Relaxed point defects in BaPtTeO6 (P312)

Each is one defect in a periodic cell, named by the atoms that it adds and removes. Nearby atoms may have rearranged, and its site needn't be the most stable one. Unless it was free, the lattice is the bulk crystal's, which may come from another functional.

One interstitial O atom (Ba8O49Pt8Te8, charge -2), loosely relaxed in r2SCAN:
73
Lattice="-5.2555 -9.1028 0 -10.511 0 0 0 0 -11.6626" pbc="T T T"
Ba -15.59 -9.085 -11.612
Ba -8.12 -4.672 -11.58
Ba -13.098 -4.54 -11.564
Ba -10.56 -9.083 -11.542
O -8.914 -7.307 -10.559
O -12.905 -9.094 -10.142
O -6.76 -2.921 -9.968
O -9.571 -1.907 -9.911
O -4.197 -1.805 -9.925
O -6.842 -6.105 -9.83
O -1.753 -0.004 -9.833
O -4.288 -7.383 -9.735
O -10.035 -4.621 -9.679
O -4.512 -4.534 -9.739
O -12.08 -2.977 -9.668
O -11.219 -7.626 -9.408
O -12.669 -5.709 -9.102
Te -7.917 -7.536 -9.017
Pt -7.856 -1.559 -8.914
Te -5.21 -3.026 -8.784
Pt -2.564 -1.497 -8.769
Te -13.141 -7.601 -8.679
Pt -5.279 -6.06 -8.624
Te -10.452 -3.047 -8.627
Pt -10.841 -6.003 -8.403
O -8.684 -9.001 -7.958
O -6.137 -1.599 -7.857
O -8.955 -6.434 -7.79
O -6.466 -7.379 -7.68
O -8.74 -2.905 -7.706
O -11.367 -1.617 -7.656
O -8.505 -0.097 -7.737
O -5.924 -4.396 -7.595
O -3.654 -2.797 -7.636
O -3.838 -6.649 -7.345
O -10.845 -4.312 -7.236
O -11.862 -7.169 -7.125
Ba -13.188 -4.728 -5.978
Ba -10.425 -9.096 -5.947
Ba -5.185 -8.908 -5.931
Ba -7.999 -4.736 -5.939
O -7.218 -9.098 -4.054
O -9.454 -7.405 -4.068
O -12.424 -9.034 -4.037
O -14.692 -7.427 -3.987
O -6.886 -6.335 -4.042
O -12.195 -6.226 -3.966
O -9.814 -4.484 -4.005
O -4.56 -4.536 -3.987
O -12.136 -2.951 -3.998
O -6.877 -2.932 -4.04
O -4.335 -1.767 -4.032
O -9.595 -1.695 -4.034
Pt -7.87 -1.519 -2.969
Te -13.089 -7.582 -2.916
Te -7.861 -7.628 -2.949
Pt -10.471 -6.057 -2.932
Pt -5.236 -6.095 -2.897
Te -5.276 -3.071 -2.93
Te -10.513 -3.018 -2.94
Pt -2.646 -1.554 -2.942
O -13.758 -9.059 -1.861
O -8.601 -9.071 -1.895
O -6.262 -7.498 -1.85
O -8.754 -6.264 -1.91
O -8.901 -2.857 -1.859
O -6.185 -1.72 -1.878
O -11.483 -7.43 -1.834
O -14.05 -6.304 -1.783
O -11.119 -4.5 -1.802
O -5.962 -4.529 -1.829
O -3.664 -2.911 -1.836
O -11.457 -1.719 -1.84

One interstitial O atom (Ba8O49Pt8Te8, charge -1, atomic moments summing to 0.9 μB), loosely relaxed in r2SCAN:
73
Lattice="-5.2555 -9.1028 0 -10.511 0 0 0 0 -11.6626" pbc="T T T"
Ba -10.516 -9.085 -11.584
Ba -8.117 -4.677 -11.589
Ba -13.088 -4.523 -11.604
Ba -10.362 -0.009 -11.64
O -8.892 -7.291 -10.542
O -7.623 -0.026 -10.162
O -6.772 -2.939 -9.932
O -9.578 -1.907 -9.903
O -4.203 -1.8 -9.909
O -4.258 -7.355 -9.785
O -6.816 -6.124 -9.806
O -1.746 -0.004 -9.808
O -10.052 -4.624 -9.671
O -4.53 -4.537 -9.741
O -12.093 -2.976 -9.655
O -11.209 -7.598 -9.47
O -12.662 -5.697 -9.102
Te -7.912 -7.545 -8.998
Pt -7.872 -1.567 -8.904
Te -13.104 -7.644 -8.775
Te -5.219 -2.999 -8.762
Pt -2.568 -1.495 -8.752
Pt -5.24 -6.034 -8.645
Te -10.462 -3.045 -8.619
Pt -10.851 -6.002 -8.41
O -8.675 -8.994 -7.925
O -8.964 -6.415 -7.805
O -6.156 -1.593 -7.833
O -8.536 -0.063 -7.771
O -6.438 -7.348 -7.681
O -8.753 -2.898 -7.693
O -5.901 -4.41 -7.596
O -3.654 -2.806 -7.631
O -11.379 -1.625 -7.639
O -3.818 -6.585 -7.433
O -11.885 -7.176 -7.175
O -10.852 -4.326 -7.234
Ba -5.204 -8.959 -5.887
Ba -13.165 -4.659 -5.894
Ba -7.996 -4.719 -5.91
Ba -5.181 -0.002 -5.903
O -9.455 -7.408 -4.067
O -1.968 -0.002 -4.056
O -12.435 -9.04 -4.038
O -14.694 -7.423 -3.997
O -6.887 -6.339 -4.043
O -12.192 -6.237 -3.973
O -9.819 -4.491 -4.003
O -4.567 -4.536 -3.982
O -12.132 -2.952 -3.994
O -6.881 -2.934 -4.035
O -4.334 -1.778 -4.03
O -9.597 -1.703 -4.029
Te -7.861 -7.63 -2.951
Pt -7.873 -1.522 -2.964
Te -13.095 -7.585 -2.916
Pt -10.474 -6.066 -2.931
Pt -5.238 -6.097 -2.897
Te -5.284 -3.074 -2.922
Te -10.509 -3.026 -2.932
Pt -2.647 -1.558 -2.941
O -13.767 -9.06 -1.863
O -8.594 -9.076 -1.895
O -6.262 -7.501 -1.853
O -8.759 -6.275 -1.905
O -8.901 -2.861 -1.85
O -6.189 -1.72 -1.874
O -11.488 -7.437 -1.836
O -14.05 -6.303 -1.788
O -11.119 -4.509 -1.802
O -5.964 -4.535 -1.822
O -3.669 -2.909 -1.831
O -11.462 -1.731 -1.835

One interstitial Ba atom (Ba9O48Pt8Te8, charge +2), loosely relaxed in r2SCAN:
73
Lattice="-5.2555 -9.1028 0 -10.511 0 0 0 0 -11.6626" pbc="T T T"
O -4.286 -7.376 -9.854
O -4.78 -4.514 -9.855
O -6.776 -2.709 -9.854
O -4.213 -1.887 -9.857
O -9.498 -1.706 -9.855
O -1.984 -0.024 -9.856
O -12.448 -8.889 -9.842
O -7.097 -6.338 -9.844
O -11.986 -2.98 -9.844
O -9.622 -7.564 -9.715
O -12.254 -6.092 -9.714
O -9.659 -4.548 -9.712
Pt -5.383 -6.076 -8.757
Pt -2.56 -1.624 -8.758
Pt -7.825 -1.403 -8.757
Te -7.927 -7.702 -8.726
Te -13.219 -7.491 -8.725
Te -10.391 -3.012 -8.725
Te -5.257 -3.036 -8.675
Pt -10.513 -6.067 -8.601
O -13.832 -8.988 -7.673
O -6.323 -7.486 -7.675
O -3.699 -6.211 -7.665
O -6.042 -4.484 -7.666
O -3.61 -2.989 -7.667
O -8.788 -2.791 -7.664
O -11.379 -1.728 -7.677
O -6.116 -1.63 -7.668
O -3.284 -0.097 -7.665
O -11.669 -7.316 -7.556
O -8.85 -6.442 -7.559
O -11.018 -4.44 -7.556
Ba -5.255 -9.102 -5.836
Ba -10.513 -8.994 -5.836
Ba -13.047 -4.604 -5.837
Ba -7.976 -4.603 -5.837
O -9.352 -7.318 -4.116
O -12.171 -6.448 -4.119
O -10.007 -4.439 -4.116
O -7.185 -8.986 -3.993
O -14.702 -7.483 -3.996
O -6.809 -6.21 -4.005
O -4.466 -4.478 -3.999
O -6.903 -2.991 -4.001
O -1.728 -2.791 -4.006
O -9.644 -1.732 -3.997
O -4.395 -1.627 -4.001
O -7.23 -0.098 -4.006
Pt -10.511 -6.067 -3.075
Te -5.257 -3.032 -2.993
Te -13.097 -7.701 -2.947
Te -7.803 -7.488 -2.945
Pt -5.126 -6.072 -2.911
Te -10.635 -3.012 -2.946
Pt -7.955 -1.623 -2.912
Pt -2.687 -1.4 -2.911
O -11.401 -7.564 -1.961
O -8.77 -6.086 -1.961
O -11.365 -4.549 -1.96
O -8.571 -8.884 -1.825
O -6.226 -7.368 -1.814
O -13.919 -6.334 -1.828
O -5.728 -4.511 -1.811
O -9.04 -2.977 -1.826
O -3.74 -2.699 -1.811
O -6.301 -1.88 -1.813
O -1.012 -1.703 -1.815
O -8.531 -0.022 -1.817
Ba -10.512 -6.065 -0.005
Ba -7.49 -4.322 -0.004
Ba -3.024 -4.322 -0.004
Ba -5.252 -0.454 -0.003
Ba -0.001 0.001 -0.002

One interstitial Te atom (Ba8O48Pt8Te9, charge +4), relaxed in r2SCAN:
73
Lattice="-5.2555 -9.1028 0 -10.511 0 0 0 0 -11.6626" pbc="T T T"
Ba -7.556 -4.303 -11.657
Te -10.517 -6.181 -11.624
O -9.719 -7.372 -10.233
O -12.072 -6.162 -10.109
O -12.45 -9.011 -9.9
O -14.752 -7.367 -9.944
O -7.009 -6.333 -9.852
O -1.987 -0.051 -9.879
O -9.655 -4.503 -9.798
O -4.701 -4.497 -9.814
O -12.035 -3.002 -9.771
O -6.787 -2.804 -9.762
O -4.243 -1.876 -9.785
O -9.5 -1.72 -9.83
Te -13.187 -7.591 -8.835
Pt -5.278 -6.075 -8.78
Pt -10.483 -6.05 -8.804
Te -7.777 -7.697 -8.74
Te -10.405 -3.019 -8.716
Pt -2.581 -1.619 -8.731
Pt -7.829 -1.463 -8.725
Te -5.245 -3.058 -8.607
O -11.582 -7.372 -7.793
O -14.028 -6.161 -7.837
O -3.353 -0.028 -7.759
O -13.834 -8.979 -7.701
O -6.228 -7.519 -7.68
O -8.852 -6.448 -7.72
O -5.948 -4.56 -7.611
O -10.96 -4.545 -7.598
O -3.589 -2.955 -7.603
O -8.818 -2.816 -7.625
O -11.397 -1.758 -7.65
O -6.142 -1.676 -7.6
Ba -10.519 -8.976 -5.826
Ba -13.044 -4.634 -5.816
Ba -7.993 -4.624 -5.831
Ba -10.526 -0.091 -5.823
O -4.576 -4.537 -4.052
O -6.942 -2.946 -4.051
O -4.383 -1.665 -4.058
O -7.201 -8.979 -3.956
O -14.808 -7.507 -3.993
O -10.078 -4.56 -4.047
O -1.715 -2.838 -4.014
O -9.651 -1.772 -4.007
O -9.457 -7.376 -3.886
O -12.187 -6.439 -3.9
O -6.983 -6.175 -3.867
O -7.178 -0.024 -3.893
Te -5.285 -3.044 -3.051
Te -13.274 -7.69 -2.919
Pt -5.245 -6.063 -2.892
Te -10.635 -3.033 -2.93
Pt -7.956 -1.612 -2.925
Pt -2.695 -1.455 -2.933
Te -7.851 -7.567 -2.832
Pt -10.531 -6.064 -2.831
O -5.824 -4.489 -1.851
O -9 -2.995 -1.882
O -3.749 -2.784 -1.889
O -6.289 -1.86 -1.874
O -8.572 -9.001 -1.767
O -14.033 -6.334 -1.796
O -11.35 -4.519 -1.817
O -1.027 -1.728 -1.823
O -8.555 -0.046 -1.781
O -6.271 -7.364 -1.738
O -8.879 -6.173 -1.645
O -11.29 -7.347 -1.342
Ba -2.98 -4.293 -0.018
Ba -5.242 -0.572 -0.005
Ba -10.53 -0.06 -0.004

One interstitial Te atom (Ba8O48Pt8Te9, charge +3, atomic moments summing to 0.8 μB), loosely relaxed in r2SCAN:
73
Lattice="-5.2555 -9.1028 0 -10.511 0 0 0 0 -11.6626" pbc="T T T"
Te -10.552 -6.458 -11.66
Ba -5.244 -0.618 -11.653
Ba -10.523 -0.041 -11.658
Ba -7.635 -4.327 -11.645
O -12.069 -6.231 -10.018
O -12.412 -9.006 -9.879
O -9.527 -7.475 -9.891
O -14.734 -7.396 -9.905
O -9.468 -1.756 -9.877
O -6.994 -6.301 -9.824
O -9.677 -4.564 -9.814
O -4.642 -4.508 -9.815
O -12.009 -2.958 -9.812
O -6.729 -2.789 -9.823
O -4.19 -1.858 -9.783
O -1.93 -0.019 -9.837
Te -13.162 -7.597 -8.798
Pt -5.268 -6.08 -8.771
Pt -7.804 -1.484 -8.758
Te -7.823 -7.666 -8.736
Pt -10.457 -6.071 -8.728
Te -10.393 -3.034 -8.748
Pt -2.533 -1.594 -8.718
Te -5.203 -3.06 -8.64
O -14.028 -6.194 -7.791
O -13.811 -9.027 -7.7
O -6.244 -7.471 -7.67
O -11.581 -7.379 -7.708
O -8.78 -2.871 -7.689
O -11.333 -1.748 -7.663
O -3.28 -0.027 -7.689
O -8.838 -6.417 -7.624
O -11.024 -4.505 -7.63
O -5.937 -4.538 -7.633
O -3.57 -2.941 -7.609
O -6.121 -1.684 -7.636
Ba -10.514 -9.005 -5.831
Ba -13.065 -4.605 -5.827
Ba -7.96 -4.603 -5.832
Ba -0.017 -0.029 -5.83
O -7.224 -8.996 -3.954
O -14.801 -7.464 -3.982
O -12.208 -6.404 -4.015
O -10.015 -4.494 -4.042
O -4.584 -4.521 -4.022
O -6.952 -2.925 -4.045
O -1.735 -2.841 -3.989
O -9.683 -1.734 -4.003
O -4.397 -1.669 -4.028
O -9.462 -7.367 -3.948
O -7.003 -6.178 -3.868
O -7.224 -0.003 -3.944
Te -5.317 -3.039 -3.018
Te -13.227 -7.649 -2.914
Te -7.882 -7.567 -2.852
Pt -5.259 -6.06 -2.882
Pt -10.576 -6.047 -2.93
Te -10.638 -3.014 -2.922
Pt -7.982 -1.576 -2.935
Pt -2.713 -1.459 -2.908
O -11.36 -4.531 -1.859
O -9.019 -2.945 -1.856
O -6.322 -1.829 -1.874
O -8.615 -8.99 -1.775
O -14.044 -6.284 -1.823
O -5.872 -4.484 -1.837
O -3.786 -2.767 -1.842
O -1.045 -1.729 -1.796
O -8.592 -0.005 -1.811
O -11.502 -7.428 -1.72
O -6.308 -7.367 -1.743
O -8.959 -6.205 -1.662
Ba -2.898 -4.304 -0.015

One interstitial Pt atom (Ba8O48Pt9Te8, charge +4), loosely relaxed in r2SCAN:
73
Lattice="-5.2555 -9.1028 0 -10.511 0 0 0 0 -11.6626" pbc="T T T"
O -9.496 -7.419 -9.905
O -12.185 -6.279 -9.904
O -9.851 -4.519 -9.902
O -6.859 -2.864 -9.85
O -12.417 -9.05 -9.767
O -7.007 -9.1 -9.776
O -14.885 -7.594 -9.774
O -6.976 -6.238 -9.771
O -4.606 -4.513 -9.847
O -12.138 -2.932 -9.767
O -4.303 -1.739 -9.848
O -9.643 -1.523 -9.774
Te -13.038 -7.538 -8.765
Te -7.981 -7.526 -8.767
Pt -10.511 -6.071 -8.77
Pt -5.249 -6.035 -8.763
Te -10.518 -3.153 -8.765
Te -5.259 -3.038 -8.761
Pt -7.855 -1.546 -8.765
Pt -2.663 -1.53 -8.764
Pt -0.002 -0.004 -8.769
O -8.604 -9.032 -7.757
O -6.131 -7.592 -7.759
O -14.03 -6.242 -7.758
O -8.901 -2.936 -7.757
O -0.877 -1.517 -7.757
O -8.763 -0.003 -7.759
O -5.89 -4.518 -7.67
O -3.659 -2.843 -7.671
O -6.222 -1.749 -7.67
O -11.515 -7.426 -7.635
O -8.833 -6.258 -7.638
O -11.183 -4.526 -7.634
Ba -2.672 -4.563 -5.731
Ba -7.87 -4.507 -5.731
Ba -5.224 -0.038 -5.731
Ba -10.508 -0.005 -5.482
O -12.498 -9.047 -4.042
O -7.266 -9.048 -4.009
O -14.715 -7.388 -4.01
O -9.501 -7.431 -4.019
O -12.194 -6.27 -4.021
O -6.94 -6.302 -4.041
O -9.84 -4.518 -4.02
O -4.602 -4.5 -4.022
O -12.094 -2.862 -4.041
O -6.845 -2.865 -4.027
O -9.547 -1.779 -4.014
O -4.306 -1.742 -4.026
Te -13.113 -7.569 -2.93
Te -7.915 -7.573 -2.93
Pt -10.513 -6.071 -2.934
Pt -5.259 -6.054 -2.931
Te -10.506 -3.071 -2.93
Te -5.254 -3.034 -2.937
Pt -7.868 -1.525 -2.933
Pt -2.636 -1.527 -2.932
O -8.524 -9.054 -1.818
O -13.746 -9.05 -1.847
O -11.527 -7.421 -1.842
O -6.319 -7.376 -1.844
O -14.088 -6.297 -1.819
O -8.836 -6.27 -1.844
O -11.175 -4.517 -1.843
O -5.911 -4.493 -1.845
O -8.917 -2.861 -1.821
O -3.661 -2.872 -1.846
O -11.468 -1.779 -1.847
O -6.189 -1.732 -1.85
Ba -5.256 -9.1 -0.385
Ba -7.84 -4.57 -0.134
Ba -2.635 -4.508 -0.134
Ba -5.291 -0.031 -0.134

One interstitial Pt atom (Ba8O48Pt9Te8, charge +2), loosely relaxed in r2SCAN:
73
Lattice="-5.2555 -9.1028 0 -10.511 0 0 0 0 -11.6626" pbc="T T T"
O -7.592 -9.048 -10.147
O -9.607 -7.267 -9.967
O -6.907 -6.336 -9.915
O -9.842 -4.407 -9.912
O -12.092 -2.869 -9.876
O -4.397 -1.858 -9.933
O -12.265 -6.228 -9.76
O -4.59 -4.6 -9.844
O -6.911 -2.932 -9.783
O -12.308 -9.049 -9.665
O -14.75 -7.647 -9.697
O -9.528 -1.496 -9.696
Te -8.024 -7.583 -8.936
Pt -2.738 -1.522 -8.895
Pt -5.254 -6.13 -8.763
Pt -10.51 -5.967 -8.77
Te -10.514 -3.056 -8.762
Te -5.259 -3.132 -8.764
Pt -10.515 -0.041 -8.762
Te -12.997 -7.586 -8.597
Pt -7.781 -1.523 -8.631
O -8.718 -9.041 -7.865
O -6.272 -7.643 -7.828
O -8.753 -6.216 -7.783
O -0.995 -1.493 -7.828
O -5.921 -4.601 -7.683
O -3.61 -2.927 -7.741
O -11.406 -7.273 -7.577
O -14.104 -6.33 -7.618
O -11.181 -4.416 -7.618
O -8.94 -2.864 -7.642
O -6.119 -1.856 -7.598
O -13.428 -9.045 -7.381
Ba -2.665 -4.57 -5.779
Ba -7.887 -4.533 -5.798
Ba -5.291 -0.025 -5.805
Ba -15.649 -9.095 -5.62
O -6.93 -6.275 -4.05
O -12.504 -9.047 -4.006
O -7.205 -9.049 -4.036
O -14.728 -7.39 -3.997
O -9.491 -7.437 -4.044
O -12.213 -6.283 -3.999
O -9.846 -4.533 -4.023
O -4.588 -4.477 -4.012
O -12.1 -2.891 -4.032
O -6.853 -2.862 -4.019
O -9.56 -1.778 -4.014
O -4.308 -1.714 -4.027
Te -7.89 -7.577 -2.966
Te -13.137 -7.58 -2.898
Pt -10.513 -6.09 -2.934
Pt -5.255 -6.038 -2.929
Te -10.509 -3.078 -2.931
Te -5.251 -3.009 -2.931
Pt -7.888 -1.525 -2.918
Pt -2.616 -1.52 -2.949
O -8.519 -9.046 -1.86
O -6.304 -7.381 -1.862
O -8.816 -6.279 -1.868
O -11.45 -1.768 -1.855
O -13.813 -9.057 -1.828
O -11.536 -7.434 -1.822
O -14.093 -6.281 -1.808
O -11.176 -4.53 -1.84
O -5.913 -4.473 -1.842
O -8.914 -2.894 -1.833
O -3.649 -2.855 -1.845
O -6.193 -1.707 -1.843
Ba -5.367 -9.084 -0.245
Ba -7.845 -4.576 -0.085
Ba -2.625 -4.532 -0.065
Ba -5.221 -0.023 -0.062

One interstitial Pt atom (Ba8O48Pt9Te8, charge +3, atomic moments summing to 0.9 μB), loosely relaxed in r2SCAN:
73
Lattice="-5.2555 -9.1028 0 -10.511 0 0 0 0 -11.6626" pbc="T T T"
O -14.727 -7.398 -9.916
O -9.463 -7.445 -9.9
O -12.111 -6.25 -9.913
O -4.634 -4.458 -9.885
O -12.454 -9.04 -9.822
O -6.956 -6.287 -9.827
O -9.801 -4.498 -9.835
O -6.902 -2.849 -9.846
O -4.327 -1.714 -9.829
O -9.684 -1.57 -9.753
O -12.157 -2.981 -9.742
O -1.778 -0.057 -9.744
Pt -5.268 -9.098 -8.766
Te -7.944 -7.557 -8.765
Te -13.054 -7.502 -8.826
Pt -10.471 -6.088 -8.762
Pt -5.229 -6.011 -8.811
Te -5.297 -3.021 -8.764
Pt -7.886 -1.513 -8.763
Te -10.541 -3.146 -8.702
Pt -2.673 -1.577 -8.72
O -13.988 -9.024 -7.776
O -6.101 -7.547 -7.782
O -14.012 -6.187 -7.788
O -8.57 -9.046 -7.713
O -11.517 -7.452 -7.683
O -5.947 -4.516 -7.702
O -8.921 -2.877 -7.694
O -6.24 -1.717 -7.675
O -8.785 -6.286 -7.632
O -11.148 -4.584 -7.609
O -3.717 -2.876 -7.649
O -11.48 -1.74 -7.621
Ba -2.656 -4.551 -5.76
Ba -7.881 -4.503 -5.756
Ba -5.231 -0.026 -5.761
Ba -10.515 -0.043 -5.537
O -12.494 -9.06 -4.045
O -7.26 -9.038 -4.016
O -14.733 -7.411 -4.015
O -9.506 -7.426 -4.022
O -12.204 -6.279 -4.026
O -6.95 -6.283 -4.036
O -9.85 -4.516 -4.015
O -4.584 -4.504 -4.015
O -12.096 -2.859 -4.033
O -6.837 -2.88 -4.021
O -9.543 -1.783 -4.016
O -4.304 -1.735 -4.022
Te -13.125 -7.585 -2.94
Te -7.915 -7.566 -2.934
Pt -10.524 -6.072 -2.933
Pt -5.26 -6.06 -2.935
Te -10.509 -3.064 -2.924
Te -5.241 -3.038 -2.933
Pt -7.865 -1.535 -2.934
Pt -2.628 -1.515 -2.931
O -13.761 -9.063 -1.855
O -8.532 -9.045 -1.827
O -11.538 -7.432 -1.848
O -6.319 -7.384 -1.848
O -14.089 -6.307 -1.831
O -8.842 -6.267 -1.845
O -11.185 -4.512 -1.839
O -5.902 -4.497 -1.84
O -8.912 -2.873 -1.824
O -3.647 -2.867 -1.843
O -11.451 -1.749 -1.85
O -6.183 -1.736 -1.849
Ba -5.241 -9.067 -0.328
Ba -7.846 -4.572 -0.104
Ba -2.652 -4.531 -0.106
Ba -5.288 -0.03 -0.111

One interstitial Pt atom (Ba8O48Pt9Te8, charge +1, atomic moments summing to 0.9 μB), loosely relaxed in r2SCAN:
73
Lattice="-5.2555 -9.1028 0 -10.511 0 0 0 0 -11.6626" pbc="T T T"
O -7.616 -9.036 -10.159
O -9.587 -7.236 -10.011
O -4.422 -1.895 -9.969
O -6.893 -6.34 -9.932
O -9.875 -4.451 -9.941
O -1.691 -2.845 -9.897
O -4.585 -4.616 -9.845
O -6.908 -2.939 -9.778
O -12.256 -9.004 -9.66
O -14.714 -7.633 -9.714
O -12.274 -6.204 -9.74
O -9.408 -1.352 -9.734
Te -8.032 -7.569 -8.946
Pt -2.778 -1.49 -8.903
Pt -5.25 -6.142 -8.765
Pt -10.511 -5.974 -8.768
Te -5.255 -3.143 -8.767
Pt -10.515 -0.012 -8.766
Te -10.518 -3.057 -8.745
Te -12.989 -7.578 -8.593
Pt -7.739 -1.5 -8.629
O -8.781 -8.991 -7.885
O -6.308 -7.628 -7.819
O -8.745 -6.195 -7.8
O -3.606 -2.927 -7.75
O -1.128 -1.321 -7.782
O -5.913 -4.617 -7.682
O -14.116 -6.344 -7.601
O -11.153 -4.479 -7.569
O -8.813 -2.849 -7.619
O -6.086 -1.888 -7.572
O -11.421 -7.257 -7.543
O -13.407 -9.04 -7.377
Ba -2.66 -4.574 -5.809
Ba -7.889 -4.535 -5.829
Ba -5.301 -0.032 -5.83
Ba -10.381 -0.016 -5.65
O -12.509 -9.058 -4.004
O -7.193 -9.063 -4.032
O -9.486 -7.458 -4.039
O -14.733 -7.399 -3.997
O -12.21 -6.295 -4.001
O -6.932 -6.282 -4.045
O -9.838 -4.548 -4.018
O -4.589 -4.481 -4.012
O -12.103 -2.91 -4.032
O -6.86 -2.87 -4.015
O -9.567 -1.789 -4.008
O -4.314 -1.716 -4.025
Te -7.881 -7.59 -2.964
Pt -2.617 -1.533 -2.951
Te -13.142 -7.589 -2.899
Pt -10.51 -6.108 -2.934
Pt -5.257 -6.044 -2.929
Te -10.511 -3.095 -2.932
Te -5.257 -3.016 -2.93
Pt -7.893 -1.532 -2.914
O -8.513 -9.06 -1.86
O -6.292 -7.398 -1.862
O -8.811 -6.294 -1.865
O -11.453 -1.787 -1.856
O -13.826 -9.062 -1.829
O -11.536 -7.454 -1.827
O -14.087 -6.278 -1.817
O -11.178 -4.549 -1.844
O -5.922 -4.479 -1.843
O -8.919 -2.905 -1.831
O -3.652 -2.867 -1.847
O -6.194 -1.709 -1.842
Ba -0.125 -0.018 -0.215
Ba -7.866 -4.576 -0.052
Ba -2.614 -4.527 -0.035
Ba -5.207 -0.028 -0.036

O in place of one Ba atom (Ba7O49Pt8Te8, charge -2), loosely relaxed in r2SCAN:
72
Lattice="-5.2555 -9.1028 0 -10.511 0 0 0 0 -11.6626" pbc="T T T"
Ba -7.819 -4.578 -11.655
O -7.19 -9.075 -9.826
O -12.419 -9.036 -9.79
O -9.489 -7.45 -9.85
O -14.754 -7.421 -9.824
O -12.203 -6.249 -9.848
O -6.964 -6.248 -9.796
O -9.801 -4.5 -9.843
O -4.597 -4.493 -9.822
O -12.114 -2.929 -9.797
O -6.841 -2.868 -9.817
O -9.546 -1.699 -9.82
O -4.305 -1.74 -9.829
Te -13.159 -7.568 -8.771
Te -7.866 -7.623 -8.778
Pt -10.5 -6.067 -8.761
Te -10.474 -3.011 -8.775
Pt -5.258 -6.069 -8.733
Te -5.245 -3.028 -8.716
Pt -7.872 -1.499 -8.728
Pt -2.607 -1.528 -8.741
O -11.559 -7.389 -7.657
O -8.821 -6.326 -7.665
O -11.118 -4.488 -7.658
O -8.539 -9.068 -7.649
O -13.791 -9.032 -7.64
O -6.287 -7.424 -7.643
O -14.072 -6.255 -7.647
O -5.933 -4.481 -7.638
O -8.889 -2.865 -7.638
O -3.64 -2.909 -7.644
O -11.434 -1.74 -7.642
O -6.152 -1.706 -7.635
Ba -7.895 -4.609 -5.865
Ba -5.264 -9.091 -5.84
Ba -10.518 -9.048 -5.843
Ba -13.078 -4.535 -5.834
O -4.563 -4.501 -4.058
O -6.887 -2.909 -4.059
O -4.347 -1.763 -4.127
O -12.489 -9.059 -4.036
O -7.178 -9.033 -3.966
O -14.744 -7.439 -4.012
O -9.424 -7.41 -4.039
O -12.194 -6.331 -4.042
O -6.929 -6.264 -4.022
O -9.867 -4.504 -4.048
O -9.614 -1.689 -3.964
O -12.107 -2.861 -3.948
Te -5.263 -3.033 -3.006
Te -13.151 -7.606 -2.907
Te -7.845 -7.564 -2.886
Pt -10.508 -6.099 -2.945
Pt -5.244 -6.06 -2.935
Te -10.479 -3.084 -2.91
Pt -7.884 -1.515 -2.943
Pt -2.65 -1.483 -2.891
O -8.623 -9.007 -1.859
O -11.51 -7.451 -1.854
O -14.03 -6.221 -1.881
O -5.93 -4.476 -1.882
O -8.835 -2.951 -1.884
O -3.71 -2.862 -1.859
O -6.169 -1.702 -1.915
O -13.774 -9.063 -1.834
O -6.274 -7.366 -1.808
O -8.825 -6.237 -1.847
O -11.179 -4.555 -1.825
O -1.14 -1.878 -1.513
O -11.027 -0.921 -0.805
Ba -2.657 -4.506 -0.007
Ba -5.276 -0.039 -0.005

O in place of one Ba atom (Ba7O49Pt8Te8, charge -4), loosely relaxed in r2SCAN:
72
Lattice="-5.2555 -9.1028 0 -10.511 0 0 0 0 -11.6626" pbc="T T T"
O -7.177 -9.055 -9.782
O -12.449 -8.955 -9.805
O -9.496 -7.426 -9.82
O -4.249 -7.345 -9.819
O -12.183 -6.163 -9.822
O -6.985 -6.202 -9.794
O -4.624 -4.426 -9.843
O -6.889 -2.772 -9.843
O -4.32 -1.669 -9.83
O -9.607 -1.59 -9.755
O -9.679 -4.491 -9.673
O -12.185 -2.92 -9.704
Te -7.857 -7.584 -8.76
Te -13.166 -7.48 -8.762
Te -10.492 -2.973 -8.758
Pt -10.49 -6.036 -8.703
Pt -5.271 -5.998 -8.738
Te -5.291 -2.968 -8.747
Pt -2.636 -1.492 -8.695
Pt -7.906 -1.408 -8.718
O -11.574 -7.376 -7.651
O -3.564 -6.148 -7.65
O -6.003 -4.415 -7.674
O -3.7 -2.868 -7.655
O -6.168 -1.622 -7.674
O -8.547 -9.009 -7.622
O -13.818 -8.941 -7.632
O -6.269 -7.375 -7.633
O -8.813 -6.316 -7.622
O -11.109 -4.456 -7.607
O -8.916 -2.751 -7.593
O -11.484 -1.733 -7.584
Ba -10.506 -9.042 -5.795
Ba -7.975 -4.572 -5.836
Ba -2.566 -4.324 -5.762
Ba -10.519 -0.021 -5.798
O -4.478 -2.069 -4.591
O -12.272 -6.415 -4.2
O -12.579 -9.084 -4.141
O -9.345 -7.368 -4.121
O -9.992 -4.46 -4.147
O -6.926 -2.999 -4.082
O -4.329 -7.464 -3.956
O -4.495 -4.607 -4.029
O -1.555 -2.647 -4.003
O -7.038 -8.816 -3.904
O -6.924 -6.092 -3.925
O -9.643 -1.699 -3.945
Pt -10.583 -6.102 -3.125
Te -5.182 -3.003 -3.148
Te -13.192 -7.649 -2.965
Pt -7.884 -1.573 -3.028
Te -7.851 -7.428 -2.852
Te -10.567 -3.063 -2.854
Pt -2.525 -1.262 -2.878
Pt -5.232 -6.021 -2.845
O -11.494 -4.661 -2.176
O -8.744 -3.08 -2.051
O -6.098 -1.622 -2.107
O -11.502 -7.516 -2.01
O -3.655 -2.719 -1.992
O -13.989 -6.274 -1.854
O -8.959 -6.12 -1.923
O -5.823 -4.369 -1.863
O -8.516 -0.022 -1.884
O -8.607 -8.862 -1.822
O -6.368 -7.204 -1.658
O -11.121 -2.452 -0.965
Ba -7.957 -4.47 -0.051
Ba -2.567 -4.324 -0.112
O -10.518 -3.409 -0.063
Ba -5.304 -0.03 -0.086
